Relaxed structures from a DFT study of V on Ti's site at the I2 stacking fault on (0001) in Ti (P63/mmc)

They can include metastable forms and reference structures, such as a clean host or a free molecule. Learned potentials proposed many of the starting structures, and made any amorphous part.

A guest at one site (Ti119V, net moment 1.1 μB), relaxed in r2SCAN:
120
Lattice="8.8077 -5.0851 0 0 10.1703 0 -1.468 -0.8475 23.2781" pbc="T T T"
Ti 5.869 -3.393 2.279
Ti 1.469 -0.851 2.278
Ti 7.339 -0.854 2.281
Ti 4.413 -0.82 2.279
V 2.836 1.637 2.281
Ti -0.002 1.698 2.278
Ti 5.849 1.667 2.278
Ti 1.496 4.232 2.279
Ti 4.368 4.232 2.278
Ti 7.323 4.228 2.281
Ti -0.004 6.78 2.279
Ti 2.929 6.783 2.281
Ti 4.402 -2.533 4.583
Ti 7.343 -2.547 4.594
Ti -0.002 -0.001 4.582
Ti 2.946 0.012 4.582
Ti 5.892 -0.009 4.606
Ti 1.483 2.546 4.582
Ti 4.38 2.529 4.564
Ti 7.333 2.54 4.587
Ti 0.008 5.079 4.583
Ti 2.938 5.107 4.606
Ti 5.866 5.08 4.587
Ti 1.466 7.633 4.594
Ti 5.863 -3.388 6.916
Ti 4.403 -0.854 6.924
Ti 1.464 -0.844 6.92
Ti 7.347 -0.847 6.926
Ti 0.001 1.69 6.92
Ti 2.941 1.698 6.908
Ti 5.862 1.702 6.918
Ti 1.462 4.24 6.924
Ti 4.405 4.226 6.918
Ti 7.347 4.242 6.918
Ti -0.003 6.772 6.916
Ti 2.94 6.786 6.926
Ti 4.404 -2.543 9.265
Ti 7.339 -2.544 9.258
Ti 0 0 9.265
Ti 2.935 -0.003 9.26
Ti 5.872 0.002 9.261
Ti 1.465 2.544 9.26
Ti 4.404 2.543 9.264
Ti 7.34 2.542 9.256
Ti 0 5.085 9.265
Ti 2.938 5.085 9.261
Ti 5.872 5.086 9.256
Ti 1.467 7.628 9.258
Ti 7.341 -4.236 11.61
Ti 2.937 -1.694 11.611
Ti 5.875 -1.692 11.609
Ti 1.472 0.85 11.608
Ti 4.405 0.848 11.611
Ti 7.341 0.85 11.611
Ti 0.002 3.39 11.611
Ti 2.937 3.391 11.611
Ti 5.875 3.392 11.607
Ti 1.472 5.934 11.609
Ti 4.406 5.932 11.611
Ti 0.002 8.476 11.61
Ti 5.874 -3.386 13.949
Ti 1.47 -0.843 13.949
Ti 4.409 -0.848 13.949
Ti 0.005 1.695 13.949
Ti 5.874 1.7 13.949
Ti 1.47 4.242 13.949
Ti 4.409 4.237 13.949
Ti 7.339 4.237 13.949
Ti 0.005 6.78 13.949
Ti 7.34 -0.847 13.951
Ti 2.935 1.695 13.951
Ti 2.936 6.78 13.951
Ti 7.342 -4.234 16.28
Ti 2.938 -1.691 16.28
Ti 5.871 -1.696 16.285
Ti 1.468 0.847 16.289
Ti 4.409 0.848 16.281
Ti 7.341 0.852 16.282
Ti 0.005 3.39 16.28
Ti 2.939 3.394 16.281
Ti 5.872 3.39 16.286
Ti 1.467 5.933 16.285
Ti 4.408 5.932 16.282
Ti 0.004 8.475 16.28
Ti 5.873 -3.395 18.6
Ti 1.469 -0.851 18.598
Ti 4.402 -0.843 18.597
Ti 7.346 -0.844 18.593
Ti -0.003 1.698 18.598
Ti 2.941 1.698 18.595
Ti 5.873 1.692 18.602
Ti 1.471 4.234 18.597
Ti 4.402 4.24 18.602
Ti 7.345 4.241 18.593
Ti -0.004 6.784 18.6
Ti 2.942 6.784 18.593
Ti 7.343 -4.241 20.925
Ti 2.937 -1.699 20.92
Ti 5.88 -1.694 20.913
Ti 7.338 0.841 20.93
Ti 1.474 0.851 20.931
Ti 4.397 0.855 20.927
Ti -0.003 3.393 20.92
Ti 2.939 3.38 20.927
Ti 5.881 3.395 20.921
Ti 1.473 5.939 20.913
Ti 4.397 5.935 20.93
Ti -0.001 8.48 20.925
Ti 2.932 -3.381 23.246
Ti 5.876 -3.39 23.235
Ti 4.428 -0.858 23.222
Ti 1.48 -0.83 23.248
Ti 0.021 1.697 23.248
Ti 5.866 1.697 23.241
Ti -1.462 4.229 23.246
Ti 4.402 4.232 23.241
Ti 7.336 4.236 23.245
Ti 1.471 4.264 23.222
Ti 0.002 6.784 23.235
Ti 2.91 1.68 23.264

A guest at one site (Ti119V, net moment 0.3 μB), relaxed in r2SCAN:
120
Lattice="8.8077 -5.0851 0 0 10.1703 0 -1.468 -0.8475 23.2781" pbc="T T T"
Ti 5.877 -3.393 2.279
Ti 1.472 -0.85 2.278
Ti 7.334 -0.851 2.283
Ti 4.403 -0.842 2.283
Ti 0 1.7 2.278
Ti 2.931 1.692 2.279
Ti 5.877 1.692 2.283
Ti 1.473 4.234 2.283
Ti 4.404 4.244 2.283
Ti 7.335 4.235 2.278
Ti 0 6.786 2.279
Ti 2.93 6.777 2.283
Ti 4.404 -2.544 4.588
Ti 7.341 -2.544 4.601
Ti -0.001 0 4.609
Ti 2.933 -0.002 4.601
Ti 5.871 -0.001 4.603
Ti 1.465 2.541 4.601
Ti 4.402 2.542 4.588
Ti 7.339 2.545 4.601
Ti -0.001 5.086 4.588
Ti 2.935 5.085 4.603
Ti 5.873 5.083 4.601
Ti 1.468 7.63 4.601
Ti 5.858 -3.384 6.921
Ti 4.398 -0.857 6.929
Ti 1.446 -0.836 6.928
Ti 7.348 -0.848 6.929
Ti -0.001 1.67 6.928
Ti 2.947 1.702 6.921
Ti 5.866 1.703 6.929
Ti 1.457 4.237 6.929
Ti 4.407 4.228 6.929
Ti 7.359 4.249 6.928
Ti -0.001 6.765 6.921
Ti 2.94 6.787 6.929
Ti 4.405 -2.545 9.269
Ti 7.337 -2.542 9.258
V -0.002 -0.001 9.272
Ti 2.937 0 9.258
Ti 5.87 0 9.261
Ti 1.469 2.543 9.258
Ti 4.399 2.54 9.269
Ti 7.337 2.539 9.257
Ti -0.001 5.087 9.269
Ti 2.935 5.084 9.261
Ti 5.867 5.084 9.257
Ti 1.467 7.625 9.258
Ti 7.345 -4.239 11.604
Ti 2.94 -1.696 11.615
Ti 5.88 -1.698 11.61
Ti 1.466 0.847 11.604
Ti 4.398 0.845 11.61
Ti 7.342 0.856 11.609
Ti 0.001 3.395 11.615
Ti 2.93 3.386 11.61
Ti 5.87 3.389 11.614
Ti 1.469 5.941 11.61
Ti 4.413 5.93 11.609
Ti 0.001 8.481 11.604
Ti 5.878 -3.392 13.943
Ti 1.466 -0.845 13.939
Ti 0.001 1.692 13.939
Ti 2.932 1.693 13.944
Ti 7.344 4.24 13.94
Ti 0.001 6.786 13.943
Ti 4.407 -0.848 13.951
Ti 7.341 -0.845 13.951
Ti 5.871 1.696 13.95
Ti 1.469 4.24 13.951
Ti 4.404 4.237 13.95
Ti 2.939 6.78 13.951
Ti 7.341 -4.237 16.28
Ti 2.935 -1.693 16.28
Ti 5.871 -1.695 16.28
Ti 1.467 0.847 16.28
Ti 4.406 0.848 16.279
Ti 7.341 0.849 16.279
Ti 0.002 3.388 16.28
Ti 2.937 3.391 16.279
Ti 5.873 3.391 16.281
Ti 1.467 5.932 16.28
Ti 4.406 5.933 16.279
Ti 0.002 8.476 16.28
Ti 5.872 -3.39 18.594
Ti 1.468 -0.847 18.594
Ti 4.404 -0.847 18.596
Ti 7.34 -0.848 18.593
Ti 0 1.695 18.594
Ti 2.936 1.695 18.592
Ti 5.872 1.695 18.595
Ti 1.468 4.238 18.596
Ti 4.404 4.238 18.595
Ti 7.34 4.238 18.593
Ti 0 6.78 18.594
Ti 2.936 6.781 18.593
Ti 7.34 -4.24 20.917
Ti 2.936 -1.698 20.919
Ti 5.874 -1.694 20.918
Ti 1.471 0.849 20.917
Ti 4.402 0.849 20.918
Ti 7.34 0.845 20.917
Ti -0.002 3.391 20.919
Ti 2.936 3.388 20.918
Ti 5.874 3.392 20.918
Ti 1.47 5.934 20.918
Ti 4.401 5.934 20.917
Ti -0.002 8.477 20.917
Ti 5.872 -3.39 23.234
Ti 1.468 -0.847 23.234
Ti 4.404 -0.848 23.235
Ti 7.34 -0.848 23.239
Ti 0 1.695 23.234
Ti 2.936 1.695 23.239
Ti 5.872 1.695 23.234
Ti 1.468 4.238 23.235
Ti 4.404 4.238 23.234
Ti 7.34 4.238 23.242
Ti 0 6.78 23.234
Ti 2.935 6.78 23.239

A guest at one site (Ti119V, net moment 0.9 μB), relaxed in r2SCAN:
120
Lattice="8.8077 -5.0851 0 0 10.1703 0 -1.468 -0.8475 23.2781" pbc="T T T"
Ti 5.864 -3.388 2.291
Ti 4.405 -0.855 2.282
Ti 1.462 -0.844 2.285
Ti 7.348 -0.846 2.275
Ti 0 1.689 2.285
Ti 2.943 1.699 2.285
Ti 5.864 1.7 2.286
Ti 1.462 4.242 2.282
Ti 4.405 4.228 2.286
Ti 7.346 4.241 2.279
Ti -0.002 6.772 2.291
Ti 2.941 6.787 2.275
Ti 4.397 -2.539 4.607
Ti 7.342 -2.541 4.595
Ti -0.01 -0.006 4.602
Ti 2.941 0.016 4.594
Ti 5.891 -0.012 4.582
Ti 1.484 2.54 4.594
Ti 4.381 2.529 4.612
Ti 7.334 2.545 4.598
Ti 0 5.077 4.607
Ti 2.935 5.107 4.582
Ti 5.871 5.078 4.598
Ti 1.471 7.629 4.595
Ti 5.87 -3.396 6.926
Ti 7.329 -0.854 6.932
Ti 1.468 -0.845 6.921
Ti 4.403 -0.821 6.922
Ti 0.002 1.694 6.921
V 2.861 1.652 6.907
Ti 5.852 1.669 6.921
Ti 1.49 4.224 6.922
Ti 4.371 4.234 6.921
Ti 7.321 4.227 6.93
Ti -0.006 6.782 6.926
Ti 2.925 6.774 6.932
Ti 2.942 0.004 9.25
Ti 1.475 2.546 9.25
Ti 4.393 2.536 9.237
Ti 7.347 -2.552 9.266
Ti 4.408 -2.53 9.257
Ti -0.009 -0.005 9.26
Ti 5.89 -0.009 9.279
Ti 7.329 2.533 9.26
Ti 0.013 5.082 9.257
Ti 2.938 5.105 9.279
Ti 5.858 5.081 9.26
Ti 1.464 7.639 9.266
Ti 7.342 -4.238 11.613
Ti 2.942 -1.689 11.604
Ti 5.875 -1.695 11.618
Ti 1.47 0.849 11.596
Ti 7.348 0.85 11.616
Ti 4.406 0.851 11.599
Ti 0.008 3.392 11.604
Ti 2.94 3.39 11.599
Ti 5.866 3.387 11.6
Ti 1.469 5.935 11.618
Ti 4.41 5.938 11.616
Ti 0.001 8.478 11.613
Ti 1.47 -0.845 13.946
Ti 4.406 -0.844 13.948
Ti 0.003 1.696 13.946
Ti 2.939 1.697 13.941
Ti 5.874 1.696 13.947
Ti 1.472 4.238 13.948
Ti 4.406 4.239 13.947
Ti 7.34 4.238 13.948
Ti 5.876 -3.39 13.955
Ti 7.347 -0.846 13.951
Ti 0.003 6.784 13.955
Ti 2.941 6.786 13.951
Ti 7.343 -4.238 16.282
Ti 2.938 -1.695 16.28
Ti 5.875 -1.692 16.28
Ti 7.341 0.847 16.283
Ti 1.473 0.85 16.276
Ti 4.404 0.851 16.28
Ti 0.001 3.392 16.28
Ti 2.939 3.389 16.28
Ti 5.876 3.392 16.277
Ti 1.472 5.934 16.28
Ti 4.404 5.934 16.283
Ti 0.001 8.479 16.282
Ti 5.873 -3.387 18.595
Ti 1.47 -0.843 18.593
Ti 4.408 -0.847 18.593
Ti 7.339 -0.848 18.599
Ti 0.004 1.694 18.593
Ti 2.935 1.694 18.597
Ti 5.873 1.699 18.594
Ti 1.47 4.241 18.593
Ti 4.408 4.237 18.594
Ti 7.339 4.237 18.597
Ti 0.004 6.78 18.595
Ti 2.935 6.78 18.599
Ti 7.341 -4.233 20.917
Ti 2.937 -1.69 20.917
Ti 5.869 -1.697 20.922
Ti 1.466 0.846 20.925
Ti 4.409 0.846 20.917
Ti 7.34 0.853 20.919
Ti 0.005 3.389 20.917
Ti 2.937 3.395 20.917
Ti 5.869 3.389 20.922
Ti 1.465 5.931 20.922
Ti 4.409 5.931 20.919
Ti 0.005 8.474 20.917
Ti 2.941 -3.387 23.232
Ti 5.872 -3.396 23.24
Ti 1.468 -0.853 23.237
Ti -1.463 -0.845 23.231
Ti 4.401 -0.844 23.237
Ti -0.005 1.698 23.237
Ti 2.941 1.698 23.231
Ti 5.872 1.691 23.241
Ti -1.463 4.241 23.232
Ti 1.47 4.233 23.237
Ti 4.4 4.24 23.241
Ti -0.005 6.783 23.24

A guest at one site (Ti119V, net moment 1.1 μB), relaxed in r2SCAN:
120
Lattice="8.8077 -5.0851 0 0 10.1703 0 -1.468 -0.8475 23.2781" pbc="T T T"
Ti 5.849 -3.38 2.267
Ti 1.447 -0.85 2.291
Ti 7.343 -0.857 2.288
Ti 4.399 -0.847 2.282
Ti -0.012 1.679 2.291
Ti 2.939 1.697 2.287
Ti 5.874 1.7 2.288
Ti 1.466 4.233 2.282
Ti 4.41 4.237 2.288
Ti 7.363 4.251 2.3
Ti -0.003 6.755 2.267
Ti 2.929 6.788 2.288
Ti 7.331 -2.564 4.594
Ti 4.403 -2.539 4.595
Ti 2.937 0 4.594
Ti 5.877 0.001 4.594
V 0.095 0.055 4.598
Ti 1.468 2.544 4.594
Ti 4.417 2.55 4.594
Ti 7.377 2.555 4.593
Ti 0.002 5.083 4.595
Ti 2.94 5.089 4.594
Ti 5.901 5.111 4.593
Ti 1.445 7.631 4.594
Ti 5.85 -3.382 6.935
Ti 1.448 -0.854 6.911
Ti 7.34 -0.858 6.92
Ti 4.397 -0.848 6.923
Ti -0.015 1.681 6.911
Ti 2.933 1.694 6.917
Ti 5.872 1.698 6.914
Ti 1.464 4.232 6.923
Ti 4.406 4.236 6.914
Ti 7.357 4.248 6.904
Ti -0.004 6.757 6.935
Ti 2.927 6.786 6.92
Ti -0.004 -0.003 9.243
Ti 4.4 -2.541 9.267
Ti 7.338 -2.542 9.264
Ti 2.932 -0.004 9.259
Ti 5.873 0 9.252
Ti 1.463 2.541 9.259
Ti 4.397 2.538 9.256
Ti 7.334 2.543 9.256
Ti -0.001 5.081 9.267
Ti 2.937 5.086 9.252
Ti 5.869 5.08 9.256
Ti 1.468 7.626 9.264
Ti 7.337 -4.237 11.612
Ti 2.935 -1.693 11.614
Ti 5.873 -1.692 11.611
Ti 1.47 0.849 11.61
Ti 4.404 0.847 11.606
Ti 7.34 0.849 11.608
Ti 0.001 3.389 11.614
Ti 2.936 3.39 11.606
Ti 5.871 3.39 11.607
Ti 1.471 5.932 11.611
Ti 4.405 5.932 11.608
Ti -0.001 8.473 11.612
Ti 5.872 -3.389 13.948
Ti 1.467 -0.846 13.948
Ti 4.405 -0.846 13.95
Ti 7.34 -0.847 13.949
Ti 0.001 1.694 13.948
Ti 2.935 1.695 13.946
Ti 5.872 1.696 13.947
Ti 1.47 4.238 13.95
Ti 4.405 4.237 13.947
Ti 7.338 4.237 13.947
Ti 0.001 6.78 13.948
Ti 2.936 6.78 13.949
Ti 7.34 -4.24 16.281
Ti 2.936 -1.696 16.281
Ti 5.873 -1.695 16.283
Ti 1.47 0.849 16.282
Ti 4.402 0.849 16.281
Ti 7.339 0.846 16.279
Ti -0.001 3.39 16.281
Ti 2.936 3.388 16.281
Ti 5.873 3.391 16.282
Ti 1.469 5.933 16.283
Ti 4.403 5.933 16.279
Ti -0.002 8.476 16.281
Ti 5.871 -3.393 18.594
Ti 1.467 -0.85 18.595
Ti 4.401 -0.846 18.597
Ti 7.341 -0.847 18.597
Ti -0.002 1.695 18.595
Ti 2.937 1.696 18.598
Ti 5.87 1.693 18.594
Ti 1.468 4.235 18.597
Ti 4.401 4.238 18.594
Ti 7.34 4.238 18.601
Ti -0.003 6.781 18.594
Ti 2.937 6.781 18.597
Ti 7.34 -4.235 20.921
Ti 2.935 -1.691 20.923
Ti 5.867 -1.697 20.918
Ti 1.464 0.846 20.918
Ti 4.406 0.846 20.924
Ti 7.337 0.85 20.919
Ti 0.003 3.388 20.923
Ti 2.935 3.392 20.924
Ti 5.869 3.388 20.918
Ti 1.464 5.93 20.918
Ti 4.405 5.929 20.919
Ti 0.002 8.474 20.921
Ti 5.871 -3.388 23.236
Ti 7.337 -0.853 23.23
Ti 1.465 -0.846 23.241
Ti 4.409 -0.848 23.245
Ti 0 1.692 23.241
Ti 2.93 1.692 23.238
Ti 5.87 1.703 23.241
Ti 1.47 4.242 23.245
Ti 4.409 4.232 23.241
Ti 7.335 4.235 23.249
Ti 0.002 6.778 23.236
Ti 2.93 6.78 23.23

A guest at one site (Ti119V, net moment 1.1 μB), relaxed in r2SCAN:
120
Lattice="8.8077 -5.0851 0 0 10.1703 0 -1.468 -0.8475 23.2781" pbc="T T T"
Ti 5.856 -3.381 2.285
Ti 7.341 -0.855 2.273
Ti 1.451 -0.838 2.264
Ti 4.397 -0.846 2.273
Ti -0.001 1.676 2.264
Ti 2.951 1.704 2.285
Ti 5.877 1.7 2.273
Ti 1.466 4.231 2.273
Ti 4.411 4.239 2.273
Ti 7.356 4.247 2.264
Ti -0.001 6.762 2.285
Ti 2.931 6.785 2.273
Ti 4.402 -2.543 4.595
Ti 7.342 -2.544 4.589
Ti -0.001 0 4.581
Ti 2.933 -0.002 4.588
Ti 5.871 0 4.582
Ti 1.464 2.541 4.588
Ti 4.404 2.542 4.595
Ti 7.338 2.544 4.589
Ti -0.001 5.084 4.595
Ti 2.935 5.085 4.582
Ti 5.873 5.083 4.589
Ti 1.468 7.63 4.589
Ti 5.874 -3.392 6.925
Ti 1.471 -0.85 6.924
Ti 4.403 -0.844 6.922
Ti 7.335 -0.85 6.922
Ti -0.001 1.699 6.924
Ti 2.932 1.693 6.925
Ti 5.874 1.692 6.922
Ti 1.47 4.235 6.922
Ti 4.403 4.241 6.922
Ti 7.335 4.235 6.924
Ti -0.001 6.783 6.925
Ti 2.931 6.777 6.922
Ti 4.403 -2.543 9.261
Ti 7.339 -2.543 9.263
Ti -0.001 -0.001 9.256
Ti 2.935 -0.001 9.263
Ti 5.871 -0.001 9.261
Ti 1.467 2.542 9.263
Ti 4.403 2.542 9.261
Ti 7.339 2.542 9.263
Ti -0.001 5.084 9.261
Ti 2.935 5.084 9.261
Ti 5.871 5.084 9.263
Ti 1.467 7.627 9.263
Ti 7.341 -4.238 11.611
Ti 2.938 -1.695 11.612
Ti 5.873 -1.694 11.612
Ti 1.469 0.848 11.611
Ti 4.405 0.849 11.612
Ti 7.341 0.847 11.61
Ti 0.001 3.392 11.612
Ti 2.937 3.39 11.612
Ti 5.873 3.391 11.612
Ti 1.469 5.933 11.612
Ti 4.404 5.934 11.61
Ti 0 8.477 11.611
Ti 5.873 -3.39 13.95
Ti 1.469 -0.847 13.95
Ti 0.001 1.696 13.95
Ti 5.873 1.696 13.95
Ti 4.405 4.238 13.95
Ti 0.001 6.781 13.95
Ti 4.405 -0.847 13.952
Ti 7.341 -0.847 13.952
Ti 2.937 1.696 13.952
Ti 1.469 4.238 13.952
Ti 7.341 4.238 13.954
Ti 2.937 6.781 13.952
Ti 7.341 -4.234 16.283
Ti 2.937 -1.691 16.285
Ti 5.869 -1.696 16.285
Ti 1.466 0.846 16.281
Ti 4.408 0.846 16.285
Ti 7.341 0.851 16.281
Ti 0.004 3.389 16.285
Ti 2.937 3.394 16.285
Ti 5.87 3.389 16.283
Ti 1.466 5.931 16.285
Ti 4.407 5.932 16.281
Ti 0.003 8.474 16.283
Ti 5.875 -3.391 18.6
Ti 1.466 -0.849 18.6
Ti 4.404 -0.847 18.607
Ti 7.34 -0.848 18.592
Ti -0.002 1.694 18.6
Ti 2.937 1.696 18.593
Ti 5.872 1.698 18.6
Ti 1.468 4.238 18.607
Ti 4.407 4.236 18.6
Ti 7.34 4.238 18.607
Ti 0.001 6.783 18.6
Ti 2.935 6.781 18.592
Ti 7.34 -4.26 20.935
Ti 2.929 -1.694 20.924
Ti 5.875 -1.702 20.924
Ti 7.34 0.827 20.911
Ti 1.485 0.858 20.912
Ti 4.409 0.854 20.924
Ti -0.003 3.383 20.924
Ti 2.944 3.391 20.924
Ti 5.892 3.402 20.935
Ti 1.463 5.939 20.924
Ti 4.386 5.943 20.911
Ti -0.02 8.486 20.935
Ti 5.865 -3.411 23.234
Ti 7.339 -0.855 23.235
V -1.466 -0.847 23.242
Ti 1.453 -0.832 23.234
Ti 4.404 -0.848 23.234
Ti 0.006 1.674 23.234
Ti 2.943 1.699 23.235
Ti 5.893 1.7 23.234
Ti 1.468 4.238 23.234
Ti 4.419 4.254 23.234
Ti -0.022 6.785 23.234
Ti 2.929 6.784 23.235
